Relaxed structures: F-43m CdSe(110) on Pm-3m Sr3BiN(110)

3 cells of CdSe(110) on 2 of Sr3BiN(110), with [1-1-2] along [1-10]; the film is strained by −1.6% and −1.6% in the plane and +1.7% along its normal. The learned potential PET-MAD placed the film on the substrate, for up to three pairs of terminations. DFT then relaxed up to 6 Å on each side of the interface, with the rest of the substrate held and the rest of the film rigid, and the same atoms of each slab alone.

The interface (12 Bi, 33 Cd, 12 N, 33 Se and 36 Sr atoms), relaxed in r2SCAN+rVV10:
126
Lattice="0 7.3668 0 -10.4183 0 0 0 0 60.48" pbc="T T F"
Sr -7.814 2.093 7.766
Sr -2.604 2.093 7.766
Sr -10.416 7.148 9.09
Sr -5.206 7.148 9.09
N -7.817 0.215 9.159
N -2.608 0.215 9.159
Bi -5.208 3.574 9.297
Bi 0.001 3.574 9.297
Sr -7.811 5.397 10.826
Sr -2.602 5.397 10.826
Sr -7.813 1.712 11.175
Sr -2.604 1.712 11.175
Bi -5.209 0 12.852
Bi 0 0 12.852
N -7.814 3.683 12.852
Sr -5.209 3.683 12.852
N -2.605 3.683 12.852
Sr 0 3.683 12.852
Sr -7.814 1.842 14.694
Sr -2.605 1.842 14.694
Sr -7.814 5.525 14.694
Sr -2.605 5.525 14.694
N -7.814 0 16.536
Sr -5.209 0 16.536
N -2.605 0 16.536
Sr 0 0 16.536
Bi -5.209 3.683 16.536
Bi 0 3.683 16.536
Sr -7.814 1.842 18.378
Sr -2.605 1.842 18.378
Sr -7.814 5.525 18.378
Sr -2.605 5.525 18.378
Bi -5.209 0 20.219
Bi 0 0 20.219
N -7.814 3.683 20.219
Sr -5.209 3.683 20.219
N -2.605 3.683 20.219
Sr 0 3.683 20.219
Sr -7.814 1.842 22.061
Sr -2.605 1.842 22.061
Sr -7.814 5.525 22.061
Sr -2.605 5.525 22.061
Sr -0.02 7.35 23.834
N -7.822 0.006 23.857
Sr -5.173 0.001 23.888
N -2.588 0.014 23.941
Bi -5.19 3.688 23.872
Bi -0.017 3.714 23.886
Sr -7.849 1.93 25.515
Sr -7.822 5.529 25.704
Sr -2.501 1.827 25.916
Sr -2.572 5.582 25.924
Bi -10.114 0.16 27.412
Sr -5.132 3.532 27.428
Bi -5.395 7.299 27.387
N -7.811 3.713 27.46
N -2.598 3.735 27.54
Sr -0.017 3.701 27.726
Cd -7.734 1.81 28.627
Sr -7.591 5.275 29.459
Sr -2.761 4.039 30.046
Cd -0.5 7.093 30.069
Cd -5.117 0.389 30.243
Se -5.856 2.919 30.442
Se -10.169 4.528 30.713
Se -2.879 6.917 31.099
Se -6.482 6.244 32.44
Se -9.889 1.09 32.478
Cd -9.155 5.95 32.828
Se -2.966 3.456 32.988
Cd -5.55 3.788 32.99
Cd -2.035 1.036 33.132
Cd -9.175 2.144 34.833
Se -6.546 2.356 34.943
Cd -5.737 7.212 34.868
Se -9.872 4.702 34.986
Cd -2.066 4.752 35.021
Se -3.112 7.134 35.121
Se -9.962 1.103 37.154
Cd -2.172 1.068 37.154
Cd -5.645 3.523 37.154
Se -3.016 3.558 37.154
Cd -9.118 5.979 37.154
Se -6.489 6.014 37.154
Cd -9.118 2.296 39.351
Se -6.489 2.33 39.351
Se -9.962 4.786 39.351
Cd -2.172 4.751 39.351
Cd -5.645 7.207 39.351
Se -3.016 7.242 39.351
Se -9.962 1.103 41.548
Cd -2.172 1.068 41.549
Cd -5.645 3.523 41.549
Se -3.016 3.558 41.548
Cd -9.118 5.979 41.549
Se -6.489 6.014 41.548
Cd -9.118 2.296 43.746
Se -6.489 2.33 43.746
Se -9.962 4.786 43.746
Cd -2.172 4.751 43.746
Cd -5.645 7.207 43.746
Se -3.016 7.242 43.746
Se -9.962 1.103 45.943
Cd -2.172 1.068 45.943
Cd -5.645 3.523 45.943
Se -3.016 3.558 45.943
Cd -9.118 5.979 45.943
Se -6.489 6.014 45.943
Cd -9.083 2.331 48.081
Cd -2.138 4.787 48.081
Cd -5.61 7.242 48.081
Se -6.454 2.37 48.179
Se -9.927 4.825 48.179
Se -2.981 7.281 48.179
Se -9.952 1.11 50.261
Se -3.006 3.566 50.261
Se -6.479 6.021 50.261
Cd -2.165 1.073 50.457
Cd -5.637 3.529 50.457
Cd -9.11 5.985 50.457
Cd -5.361 0.225 51.974
Cd -8.834 2.68 51.974
Cd -1.888 5.136 51.974
Se -2.91 0.009 52.725
Se -6.383 2.465 52.725
Se -9.856 4.92 52.725

The strained slab of F-43m CdSe(110) alone (33 Cd and 33 Se atoms), relaxed in r2SCAN+rVV10:
66
Lattice="0 7.3668 0 -10.4183 0 0 0 0 35.84" pbc="T T F"
Se -6.368 2.431 6.745
Se -9.843 4.886 6.744
Se -2.897 7.341 6.745
Cd -5.348 0.19 7.495
Cd -8.82 2.646 7.496
Cd -1.876 5.101 7.496
Cd -2.152 1.039 9.012
Cd -5.624 3.495 9.012
Cd -9.098 5.952 9.01
Se -9.941 1.076 9.209
Se -2.992 3.529 9.21
Se -6.468 5.986 9.209
Se -6.442 2.334 11.289
Se -9.913 4.79 11.289
Se -2.969 7.246 11.289
Cd -9.071 2.296 11.387
Cd -2.124 4.752 11.387
Cd -5.599 7.208 11.387
Cd -2.161 1.032 13.525
Se -9.95 1.067 13.525
Cd -5.633 3.488 13.525
Se -3.005 3.523 13.525
Cd -9.106 5.944 13.525
Se -6.477 5.979 13.525
Cd -9.106 2.26 15.723
Se -6.477 2.295 15.723
Cd -2.161 4.716 15.723
Se -9.95 4.751 15.723
Cd -5.633 7.171 15.723
Se -3.005 7.206 15.723
Cd -2.161 1.032 17.92
Se -9.95 1.067 17.92
Cd -5.633 3.488 17.92
Se -3.005 3.523 17.92
Cd -9.106 5.944 17.92
Se -6.477 5.979 17.92
Cd -9.106 2.26 20.117
Se -6.477 2.295 20.117
Cd -2.161 4.716 20.117
Se -9.95 4.751 20.117
Cd -5.633 7.171 20.117
Se -3.005 7.206 20.117
Cd -2.161 1.032 22.314
Se -9.95 1.067 22.314
Cd -5.633 3.488 22.314
Se -3.005 3.523 22.314
Cd -9.106 5.944 22.314
Se -6.477 5.979 22.314
Cd -9.071 2.296 24.452
Cd -2.126 4.751 24.452
Cd -5.599 7.207 24.452
Se -6.442 2.334 24.55
Se -9.915 4.79 24.55
Se -2.969 7.246 24.55
Se -9.94 1.075 26.632
Se -2.994 3.53 26.632
Se -6.467 5.986 26.632
Cd -2.153 1.038 26.828
Cd -5.625 3.494 26.828
Cd -9.098 5.949 26.828
Cd -5.349 0.189 28.345
Cd -8.822 2.645 28.345
Cd -1.877 5.101 28.345
Se -6.371 2.429 29.096
Se -9.844 4.885 29.096
Se -2.898 7.341 29.096
